Relaxed structures: Cmcm TiSi2(010) on P63/mmc Ti2AlC(0001)

10 cells of TiSi2(010) on 15 of Ti2AlC(0001), with [10-3] along [7-5-20]; the film is strained by −0.2% and −3.4% in the plane and +1.2% along its normal. The learned potential PET-MAD placed the film on the substrate, for up to three pairs of terminations. DFT then relaxed up to 6 Å on each side of the interface, with the rest of the substrate held and the rest of the film rigid, and the same atoms of each slab alone.

The interface (30 Al, 30 C, 80 Si and 100 Ti atoms), relaxed in r2SCAN+rVV10:
240
Lattice="-3.052 10.5724 0 -10.682 -2.6431 0 0 0 38.4" pbc="T T F"
Al -10.676 -0.883 6.678
Al -7.624 -0.883 6.678
Al -4.572 -0.883 6.678
Al -9.15 1.76 6.678
Al -6.098 1.76 6.678
Al -3.046 1.76 6.678
Al -10.676 4.403 6.678
Al -7.624 4.403 6.678
Al -4.572 4.403 6.678
Al -1.52 4.403 6.678
Al -12.202 7.046 6.678
Al -9.15 7.046 6.678
Al -6.098 7.046 6.678
Al -3.046 7.046 6.678
Al -4.572 9.689 6.678
Ti -9.155 -1.763 8.91
Ti -10.681 0.881 8.91
Ti -7.629 0.881 8.91
Ti -4.577 0.881 8.91
Ti -1.525 0.881 8.91
Ti -12.207 3.524 8.91
Ti -9.155 3.524 8.91
Ti -6.103 3.524 8.91
Ti -3.051 3.524 8.91
Ti -10.681 6.167 8.91
Ti -7.629 6.167 8.91
Ti -4.577 6.167 8.91
Ti -9.155 8.81 8.91
Ti -6.103 8.81 8.91
Ti -3.051 8.81 8.91
C -9.155 -0.001 10.073
C -6.103 -0.001 10.073
C -3.051 -0.001 10.073
C 0.001 -0.001 10.073
C -10.681 2.642 10.073
C -7.629 2.642 10.073
C -4.577 2.642 10.073
C -1.525 2.642 10.073
C -12.207 5.285 10.073
C -9.155 5.285 10.073
C -6.103 5.285 10.073
C -3.051 5.285 10.073
C -10.681 7.929 10.073
C -7.629 7.929 10.073
C -4.577 7.929 10.073
Ti -10.681 -0.882 11.22
Ti -7.629 -0.881 11.22
Ti -4.577 -0.881 11.22
Ti -9.155 1.762 11.22
Ti -6.103 1.762 11.22
Ti -3.051 1.762 11.22
Ti -10.681 4.405 11.22
Ti -7.629 4.405 11.22
Ti -4.577 4.405 11.22
Ti -1.525 4.405 11.22
Ti -12.207 7.048 11.22
Ti -9.155 7.048 11.22
Ti -6.103 7.048 11.22
Ti -3.051 7.048 11.22
Ti -4.577 9.691 11.22
Al -9.156 -1.762 13.469
Al -10.682 0.881 13.469
Al -7.63 0.881 13.469
Al -4.578 0.881 13.469
Al -1.526 0.881 13.469
Al -12.208 3.524 13.469
Al -9.156 3.524 13.469
Al -6.104 3.524 13.469
Al -3.052 3.524 13.469
Al -10.682 6.167 13.469
Al -7.63 6.167 13.469
Al -4.578 6.167 13.469
Al -9.156 8.81 13.469
Al -6.104 8.81 13.469
Al -3.052 8.81 13.469
Ti -10.659 -0.893 15.735
Ti -4.598 -0.845 15.707
Ti -3.047 1.786 15.708
Ti -10.67 4.367 15.738
Ti -4.596 4.421 15.732
Ti -1.527 4.39 15.738
Ti -12.176 7.028 15.711
Ti -9.153 7.05 15.744
Ti -3.061 7.031 15.686
Ti -6.131 7.064 15.7
Ti -4.57 9.701 15.666
Ti -7.632 -0.883 15.757
Ti -9.163 1.741 15.768
Ti -6.112 1.788 15.769
Ti -7.63 4.412 15.776
C -3.034 0.033 16.797
C -12.198 5.245 16.849
C -13.716 7.897 16.815
C -4.593 7.945 16.804
C -9.152 -0.033 16.939
C -6.103 0.052 16.906
C -10.687 2.611 16.935
C -1.532 2.618 16.852
C -7.623 2.656 16.912
C -4.57 2.674 16.854
C -9.14 5.265 16.895
C -6.124 5.326 16.867
C -3.086 5.283 16.854
C -10.668 7.897 16.9
C -7.647 7.983 16.858
Ti -3.061 8.762 17.928
Ti -6.093 8.87 17.927
Ti -1.483 0.822 18.007
Ti -4.475 0.928 18.018
Ti -12.299 3.483 18.014
Ti -10.656 6.08 18.02
Ti -4.631 6.234 18.012
Ti -9.169 8.897 18.029
Ti -9.161 -1.897 18.071
Ti -10.75 0.789 18.08
Ti -7.653 0.907 18.064
Ti -9.143 3.488 18.064
Ti -3.057 3.526 18.063
Ti -6.03 3.613 18.099
Ti -7.625 6.299 18.084
Si -3.459 7.348 20.145
Si -10.299 -0.987 20.225
Si -2.625 -0.375 20.177
Si -2.131 2.092 20.186
Si -4.664 2.486 20.216
Si -1.483 4.508 20.168
Si -4.083 4.889 20.174
Si -6.025 7.729 20.211
Si -7.788 -1.576 20.261
Si -5.05 0.069 20.345
Si -9.693 1.365 20.297
Si -7.093 3.021 20.332
Si -11.707 4.287 20.339
Si -6.567 5.361 20.274
Si -9.041 5.989 20.278
Si -3.168 9.821 20.251
Si -11.451 6.686 20.369
Si -8.429 8.278 20.4
Si -7.375 0.709 20.606
Si -9.393 3.68 20.61
Ti -1.111 0.609 22.212
Ti -3.068 3.505 22.178
Ti -5.022 6.4 22.212
Ti -12.833 5.631 22.324
Ti -7.026 9.313 22.341
Ti -8.876 -0.188 22.41
Ti -5.96 1.657 22.433
Ti -10.849 2.715 22.407
Ti -7.936 4.559 22.437
Ti -9.935 7.474 22.389
Si -2.604 5.879 22.939
Si -4.59 8.792 22.934
Si -6.417 -0.725 23.022
Si -11.321 0.328 22.955
Si -3.525 1.136 22.951
Si -8.408 2.183 23.045
Si -5.49 4.045 22.97
Si -10.395 5.095 23.021
Si -7.47 6.943 22.984
Si -12.394 8.001 22.979
Si -2.526 -0.326 24.535
Si -1.624 4.429 24.547
Si -3.602 7.338 24.529
Si -10.325 -1.117 24.563
Si -7.412 0.728 24.614
Si -4.504 2.585 24.559
Si -9.403 3.641 24.614
Si -6.486 5.489 24.572
Si -11.39 6.552 24.583
Si -8.474 8.391 24.584
Ti -7.872 -1.647 25.188
Ti -4.972 0.203 25.188
Ti -9.855 1.26 25.188
Ti -2.073 2.054 25.188
Ti -6.956 3.111 25.188
Ti -11.839 4.168 25.188
Ti -4.057 4.961 25.188
Ti -8.94 6.018 25.188
Ti -6.04 7.868 25.188
Ti -3.141 9.718 25.188
Si -6.423 -0.722 27.183
Si -8.864 -0.193 27.178
Si -11.306 0.336 27.183
Si -1.081 0.6 27.178
Si -3.523 1.129 27.183
Si -5.964 1.657 27.178
Si -8.406 2.186 27.183
Si -10.847 2.714 27.178
Si -3.065 3.507 27.178
Si -5.507 4.036 27.183
Si -7.948 4.564 27.178
Si -10.39 5.093 27.183
Si -12.831 5.622 27.178
Si -2.608 5.886 27.183
Si -5.049 6.415 27.178
Si -7.491 6.944 27.183
Si -9.932 7.472 27.178
Si -12.374 8.001 27.183
Si -4.591 8.794 27.183
Si -7.032 9.322 27.178
Ti -10.314 -1.118 29.14
Ti -2.531 -0.325 29.14
Ti -7.415 0.732 29.14
Ti -4.515 2.582 29.14
Ti -9.399 3.639 29.14
Ti -1.616 4.432 29.14
Ti -6.499 5.489 29.14
Ti -11.382 6.547 29.14
Ti -3.6 7.34 29.14
Ti -8.483 8.397 29.14
Si -7.872 -1.648 29.867
Si -4.973 0.202 29.867
Si -9.856 1.26 29.867
Si -2.074 2.053 29.867
Si -6.957 3.11 29.867
Si -11.84 4.167 29.867
Si -4.057 4.96 29.867
Si -8.941 6.017 29.867
Si -6.041 7.867 29.867
Si -3.142 9.718 29.867
Si -8.869 -0.194 31.604
Si -1.086 0.599 31.604
Si -5.969 1.656 31.604
Si -10.852 2.713 31.604
Si -3.07 3.506 31.604
Si -7.953 4.564 31.604
Si -12.836 5.621 31.604
Si -5.054 6.414 31.604
Si -9.937 7.471 31.604
Si -7.038 9.321 31.604
Ti -6.425 -0.723 31.811
Ti -11.309 0.335 31.811
Ti -3.526 1.127 31.811
Ti -8.409 2.185 31.811
Ti -5.51 4.035 31.811
Ti -10.393 5.092 31.811
Ti -2.61 5.885 31.811
Ti -7.494 6.942 31.811
Ti -12.377 8 31.811
Ti -4.594 8.793 31.811

The strained slab of Cmcm TiSi2(010) alone (80 Si and 40 Ti atoms), relaxed in r2SCAN+rVV10:
120
Lattice="-3.052 10.5724 0 -10.682 -2.6431 0 0 0 25.6" pbc="T T F"
Si -7.865 -1.645 7.037
Si -10.306 -1.118 6.986
Si -2.524 -0.325 6.985
Si -4.966 0.204 7.037
Si -7.407 0.733 6.985
Si -9.848 1.261 7.037
Si -2.066 2.055 7.037
Si -4.508 2.584 6.985
Si -6.949 3.112 7.037
Si -9.39 3.64 6.985
Si -11.832 4.169 7.037
Si -1.608 4.433 6.986
Si -4.051 4.961 7.037
Si -6.491 5.49 6.985
Si -8.933 6.019 7.037
Si -11.375 6.548 6.985
Si -3.592 7.34 6.986
Si -6.034 7.869 7.037
Si -8.476 8.399 6.986
Si -3.134 9.72 7.037
Ti -8.857 -0.192 9.129
Ti -1.074 0.601 9.129
Ti -5.957 1.658 9.129
Ti -10.841 2.715 9.129
Ti -3.058 3.508 9.129
Ti -7.941 4.565 9.129
Ti -12.824 5.622 9.129
Ti -5.042 6.415 9.129
Ti -9.925 7.473 9.129
Ti -7.026 9.323 9.129
Si -6.415 -0.721 9.613
Si -11.298 0.336 9.613
Si -3.516 1.129 9.612
Si -8.399 2.186 9.612
Si -5.5 4.037 9.612
Si -10.383 5.094 9.612
Si -2.6 5.887 9.613
Si -7.483 6.944 9.613
Si -12.367 8.001 9.612
Si -4.584 8.794 9.612
Si -10.307 -1.118 11.254
Si -2.524 -0.325 11.254
Si -7.407 0.733 11.254
Si -4.508 2.583 11.254
Si -9.391 3.64 11.254
Si -1.608 4.433 11.254
Si -6.492 5.49 11.254
Si -11.375 6.547 11.254
Si -3.592 7.34 11.254
Si -8.475 8.398 11.254
Ti -7.865 -1.646 11.907
Ti -4.966 0.204 11.907
Ti -9.849 1.261 11.907
Ti -2.066 2.054 11.907
Ti -6.949 3.111 11.907
Ti -11.833 4.169 11.907
Ti -4.05 4.962 11.907
Ti -8.933 6.019 11.907
Ti -6.034 7.869 11.907
Ti -3.134 9.719 11.907
Si -6.416 -0.721 13.903
Si -8.857 -0.193 13.897
Si -11.299 0.336 13.903
Si -1.075 0.6 13.897
Si -3.517 1.129 13.903
Si -5.958 1.658 13.897
Si -8.4 2.187 13.903
Si -10.841 2.715 13.897
Si -3.058 3.508 13.897
Si -5.5 4.037 13.903
Si -7.942 4.565 13.897
Si -10.384 5.094 13.903
Si -12.825 5.622 13.897
Si -2.601 5.887 13.903
Si -5.042 6.415 13.897
Si -7.484 6.944 13.903
Si -9.925 7.473 13.897
Si -12.367 8.001 13.903
Si -4.585 8.794 13.903
Si -7.026 9.323 13.897
Ti -10.308 -1.118 15.86
Ti -2.525 -0.325 15.86
Ti -7.408 0.732 15.86
Ti -4.509 2.583 15.86
Ti -9.392 3.64 15.86
Ti -1.609 4.433 15.86
Ti -6.493 5.49 15.86
Ti -11.376 6.547 15.86
Ti -3.593 7.34 15.86
Ti -8.476 8.398 15.86
Si -7.866 -1.647 16.587
Si -4.966 0.203 16.587
Si -9.85 1.26 16.587
Si -2.067 2.053 16.587
Si -6.95 3.111 16.587
Si -11.833 4.168 16.587
Si -4.051 4.961 16.587
Si -8.934 6.018 16.587
Si -6.035 7.868 16.587
Si -3.135 9.718 16.587
Si -8.862 -0.193 18.323
Si -1.08 0.6 18.323
Si -5.963 1.657 18.323
Si -10.846 2.714 18.323
Si -3.063 3.507 18.323
Si -7.947 4.564 18.323
Si -12.83 5.622 18.323
Si -5.047 6.415 18.323
Si -9.93 7.472 18.323
Si -7.031 9.322 18.323
Ti -6.419 -0.722 18.531
Ti -11.302 0.335 18.531
Ti -3.519 1.128 18.531
Ti -8.403 2.185 18.531
Ti -5.503 4.036 18.531
Ti -10.386 5.093 18.531
Ti -2.604 5.886 18.531
Ti -7.487 6.943 18.531
Ti -12.37 8 18.531
Ti -4.588 8.793 18.531

The interface (30 Al, 30 C, 80 Si and 100 Ti atoms), relaxed in r2SCAN+rVV10:
240
Lattice="-3.052 10.5724 0 -10.682 -2.6431 0 0 0 40.32" pbc="T T F"
Al -10.676 -0.883 7.407
Al -7.624 -0.883 7.407
Al -4.572 -0.883 7.407
Al -9.15 1.76 7.407
Al -6.098 1.76 7.407
Al -3.046 1.76 7.407
Al -10.676 4.403 7.407
Al -7.624 4.403 7.407
Al -4.572 4.403 7.407
Al -1.52 4.403 7.407
Al -12.202 7.046 7.407
Al -9.15 7.046 7.407
Al -6.098 7.046 7.407
Al -3.046 7.046 7.407
Al -4.572 9.689 7.407
Ti -9.155 -1.763 9.64
Ti -10.681 0.881 9.64
Ti -7.629 0.881 9.64
Ti -4.577 0.881 9.64
Ti -1.525 0.881 9.64
Ti -12.207 3.524 9.64
Ti -9.155 3.524 9.64
Ti -6.103 3.524 9.64
Ti -3.051 3.524 9.64
Ti -10.681 6.167 9.64
Ti -7.629 6.167 9.64
Ti -4.577 6.167 9.64
Ti -9.155 8.81 9.64
Ti -6.103 8.81 9.64
Ti -3.051 8.81 9.64
C -9.155 -0.001 10.803
C -6.103 -0.001 10.803
C -3.051 -0.001 10.803
C 0.001 -0.001 10.803
C -10.681 2.642 10.803
C -7.629 2.642 10.803
C -4.577 2.642 10.803
C -1.525 2.642 10.803
C -12.207 5.285 10.803
C -9.155 5.285 10.803
C -6.103 5.285 10.803
C -3.051 5.285 10.803
C -10.681 7.929 10.803
C -7.629 7.929 10.803
C -4.577 7.929 10.803
Ti -10.681 -0.882 11.949
Ti -7.629 -0.881 11.949
Ti -4.577 -0.881 11.949
Ti -9.155 1.762 11.949
Ti -6.103 1.762 11.949
Ti -3.051 1.762 11.949
Ti -10.681 4.405 11.949
Ti -7.629 4.405 11.949
Ti -4.577 4.405 11.949
Ti -1.525 4.405 11.949
Ti -12.207 7.048 11.949
Ti -9.155 7.048 11.949
Ti -6.103 7.048 11.949
Ti -3.051 7.048 11.949
Ti -4.577 9.691 11.949
Al -9.156 -1.762 14.198
Al -10.682 0.881 14.198
Al -7.63 0.881 14.198
Al -4.578 0.881 14.198
Al -1.526 0.881 14.198
Al -12.208 3.524 14.198
Al -9.156 3.524 14.198
Al -6.104 3.524 14.198
Al -3.052 3.524 14.198
Al -10.682 6.167 14.198
Al -7.63 6.167 14.198
Al -4.578 6.167 14.198
Al -9.156 8.81 14.198
Al -6.104 8.81 14.198
Al -3.052 8.81 14.198
Ti -4.597 -0.839 16.446
Ti -4.576 4.415 16.45
Ti -12.199 7.027 16.434
Ti -9.147 7.041 16.424
Ti -6.113 7.077 16.445
Ti -10.657 -0.879 16.46
Ti -7.644 -0.862 16.471
Ti -9.159 1.761 16.536
Ti -6.114 1.781 16.493
Ti -3.034 1.771 16.451
Ti -10.674 4.37 16.485
Ti -7.625 4.393 16.479
Ti -1.515 4.412 16.472
Ti -3.062 7.046 16.455
Ti -4.57 9.683 16.453
C -6.115 5.319 17.548
C -7.665 7.984 17.54
C -3.028 0.005 17.555
C -6.103 0.054 17.648
C -1.524 2.633 17.593
C -4.56 2.653 17.556
C -12.194 5.261 17.592
C -9.122 5.271 17.613
C -3.08 5.292 17.605
C -13.72 7.897 17.582
C -10.688 7.903 17.554
C -4.59 7.946 17.603
C -9.16 -0.016 17.657
C -10.688 2.634 17.675
C -7.609 2.656 17.708
Ti -10.615 6.146 18.703
Ti -7.622 6.273 18.746
Ti -9.232 8.854 18.687
Ti -9.158 -1.853 18.78
Ti -10.752 0.821 18.819
Ti -7.642 0.876 18.832
Ti -4.473 0.907 18.772
Ti -1.471 0.868 18.756
Ti -12.305 3.492 18.801
Ti -9.139 3.533 18.827
Ti -3.057 3.523 18.776
Ti -6.013 3.597 18.784
Ti -4.65 6.186 18.765
Ti -6.168 8.832 18.754
Ti -3 8.772 18.772
Si -10.461 -1.002 20.725
Si -4.585 2.542 20.735
Si -1.569 4.458 20.734
Si -6.407 5.354 20.726
Si -3.46 7.255 20.744
Si -2.637 -0.277 20.752
Si -11.738 6.69 20.753
Si -8.175 8.229 20.765
Si -7.412 0.676 21.37
Si -9.413 3.664 21.364
Ti -7.842 -1.671 21.536
Ti -2.143 2.096 21.543
Ti -4.033 4.889 21.544
Ti -8.995 6.023 21.532
Ti -5.015 0.083 21.559
Ti -9.831 1.289 21.617
Ti -6.998 3.056 21.599
Ti -11.796 4.252 21.593
Ti -5.904 7.735 21.574
Ti -3.301 9.816 21.589
Si -8.882 -0.213 23.543
Si -11.325 0.341 23.544
Si -1.126 0.611 23.544
Si -3.552 1.098 23.527
Si -5.965 1.625 23.541
Si -3.078 3.493 23.541
Si -5.511 4.001 23.54
Si -7.953 4.554 23.534
Si -12.864 5.638 23.525
Si -2.6 5.883 23.532
Si -5.026 6.374 23.541
Si -7.483 6.909 23.521
Si -9.945 7.458 23.499
Si -12.4 8.005 23.528
Si -7.019 9.276 23.515
Si -6.425 -0.758 23.565
Si -8.415 2.17 23.593
Si -10.866 2.716 23.56
Si -10.404 5.103 23.575
Si -4.602 8.776 23.57
Ti -10.33 -1.126 25.569
Ti -2.551 -0.339 25.569
Ti -7.42 0.708 25.566
Ti -4.525 2.565 25.57
Ti -9.41 3.633 25.57
Ti -1.627 4.42 25.575
Ti -6.504 5.468 25.564
Ti -11.4 6.546 25.561
Ti -3.601 7.324 25.573
Ti -8.485 8.369 25.554
Si -7.882 -1.662 26.173
Si -4.983 0.188 26.173
Si -9.866 1.246 26.173
Si -2.084 2.038 26.173
Si -6.967 3.096 26.173
Si -11.85 4.153 26.173
Si -4.067 4.946 26.173
Si -8.951 6.003 26.173
Si -6.051 7.853 26.173
Si -3.152 9.703 26.173
Si -8.874 -0.207 27.763
Si -1.091 0.586 27.763
Si -5.975 1.643 27.763
Si -10.858 2.7 27.763
Si -3.075 3.493 27.763
Si -7.958 4.55 27.763
Si -12.842 5.608 27.763
Si -5.059 6.401 27.763
Si -9.942 7.458 27.763
Si -7.043 9.308 27.763
Ti -6.432 -0.736 28.354
Ti -11.316 0.321 28.354
Ti -3.533 1.114 28.354
Ti -8.416 2.171 28.354
Ti -5.517 4.022 28.354
Ti -10.4 5.079 28.354
Ti -2.617 5.872 28.354
Ti -7.5 6.929 28.354
Ti -12.384 7.986 28.354
Ti -4.601 8.779 28.354
Si -7.881 -1.657 30.381
Si -10.323 -1.13 30.353
Si -2.54 -0.337 30.353
Si -4.982 0.193 30.381
Si -7.424 0.72 30.353
Si -9.865 1.25 30.381
Si -2.082 2.043 30.381
Si -4.524 2.571 30.353
Si -6.965 3.1 30.381
Si -9.407 3.628 30.353
Si -11.849 4.157 30.381
Si -1.625 4.421 30.353
Si -4.066 4.95 30.381
Si -6.508 5.478 30.353
Si -8.949 6.007 30.381
Si -11.391 6.535 30.353
Si -3.609 7.328 30.353
Si -6.05 7.858 30.381
Si -8.492 8.385 30.353
Si -3.151 9.708 30.381
Ti -8.876 -0.207 32.335
Ti -1.094 0.586 32.335
Ti -5.977 1.644 32.335
Ti -10.86 2.701 32.335
Ti -3.077 3.494 32.335
Ti -7.961 4.551 32.335
Ti -12.844 5.608 32.335
Ti -5.061 6.401 32.335
Ti -9.944 7.458 32.335
Ti -7.045 9.309 32.335
Si -6.434 -0.736 32.977
Si -11.317 0.322 32.977
Si -3.535 1.115 32.977
Si -8.418 2.172 32.977
Si -5.518 4.022 32.977
Si -10.402 5.079 32.977
Si -2.619 5.872 32.977
Si -7.502 6.929 32.977
Si -12.385 7.987 32.977
Si -4.603 8.78 32.977

The strained slab of Cmcm TiSi2(010) alone (80 Si and 40 Ti atoms), relaxed in r2SCAN+rVV10:
120
Lattice="-3.052 10.5724 0 -10.682 -2.6431 0 0 0 25.6" pbc="T T F"
Si -10.314 -1.122 6.894
Si -2.531 -0.329 6.894
Si -7.414 0.728 6.894
Si -4.515 2.579 6.894
Si -9.398 3.636 6.894
Si -1.615 4.429 6.893
Si -6.498 5.486 6.894
Si -11.382 6.543 6.893
Si -3.599 7.336 6.894
Si -8.482 8.393 6.893
Ti -7.872 -1.65 7.409
Ti -4.972 0.2 7.409
Ti -9.856 1.257 7.409
Ti -2.073 2.05 7.409
Ti -6.956 3.107 7.409
Ti -11.84 4.165 7.409
Ti -4.057 4.957 7.409
Ti -8.94 6.015 7.409
Ti -6.041 7.865 7.409
Ti -3.141 9.715 7.409
Si -6.422 -0.725 9.392
Si -8.864 -0.196 9.377
Si -11.305 0.332 9.392
Si -1.081 0.597 9.377
Si -3.523 1.125 9.392
Si -5.964 1.654 9.377
Si -8.406 2.182 9.392
Si -10.847 2.711 9.377
Si -3.065 3.504 9.378
Si -5.506 4.033 9.392
Si -7.948 4.562 9.377
Si -10.39 5.09 9.392
Si -12.831 5.618 9.378
Si -2.607 5.882 9.392
Si -5.049 6.411 9.377
Si -7.49 6.94 9.392
Si -9.932 7.469 9.378
Si -12.373 7.997 9.392
Si -4.591 8.79 9.392
Si -7.032 9.319 9.378
Ti -10.313 -1.122 11.392
Ti -2.53 -0.329 11.392
Ti -7.413 0.728 11.392
Ti -4.514 2.579 11.392
Ti -9.397 3.636 11.392
Ti -1.615 4.429 11.392
Ti -6.498 5.486 11.392
Ti -11.381 6.543 11.392
Ti -3.599 7.336 11.392
Ti -8.482 8.393 11.392
Si -7.871 -1.651 12.011
Si -4.972 0.2 12.011
Si -9.855 1.257 12.011
Si -2.073 2.05 12.011
Si -6.956 3.107 12.011
Si -11.839 4.164 12.011
Si -4.056 4.957 12.011
Si -8.94 6.014 12.011
Si -6.04 7.865 12.011
Si -3.141 9.715 12.011
Si -8.863 -0.196 13.601
Si -1.08 0.597 13.601
Si -5.964 1.654 13.601
Si -10.847 2.712 13.601
Si -3.064 3.504 13.601
Si -7.947 4.562 13.601
Si -12.831 5.619 13.601
Si -5.048 6.412 13.601
Si -9.931 7.469 13.601
Si -7.032 9.319 13.601
Ti -6.421 -0.725 14.192
Ti -11.304 0.333 14.192
Ti -3.522 1.125 14.192
Ti -8.405 2.183 14.192
Ti -5.506 4.033 14.192
Ti -10.389 5.09 14.192
Ti -2.606 5.883 14.192
Ti -7.489 6.94 14.192
Ti -12.373 7.998 14.192
Ti -4.59 8.79 14.192
Si -7.87 -1.646 16.219
Si -10.312 -1.118 16.191
Si -2.529 -0.326 16.191
Si -4.971 0.204 16.219
Si -7.412 0.732 16.191
Si -9.854 1.261 16.219
Si -2.071 2.054 16.219
Si -4.513 2.582 16.191
Si -6.954 3.111 16.219
Si -9.396 3.639 16.191
Si -11.838 4.169 16.219
Si -1.614 4.432 16.191
Si -4.055 4.962 16.219
Si -6.497 5.489 16.191
Si -8.938 6.019 16.219
Si -11.38 6.547 16.191
Si -3.598 7.34 16.191
Si -6.039 7.869 16.219
Si -8.481 8.397 16.191
Si -3.139 9.719 16.219
Ti -8.865 -0.195 18.174
Ti -1.083 0.598 18.174
Ti -5.966 1.655 18.174
Ti -10.849 2.712 18.174
Ti -3.066 3.505 18.174
Ti -7.95 4.562 18.174
Ti -12.833 5.62 18.174
Ti -5.05 6.413 18.174
Ti -9.933 7.47 18.174
Ti -7.034 9.32 18.174
Si -6.423 -0.724 18.815
Si -11.306 0.333 18.815
Si -3.523 1.126 18.815
Si -8.407 2.183 18.815
Si -5.507 4.033 18.815
Si -10.39 5.091 18.815
Si -2.608 5.884 18.815
Si -7.491 6.941 18.815
Si -12.374 7.998 18.815
Si -4.592 8.791 18.815
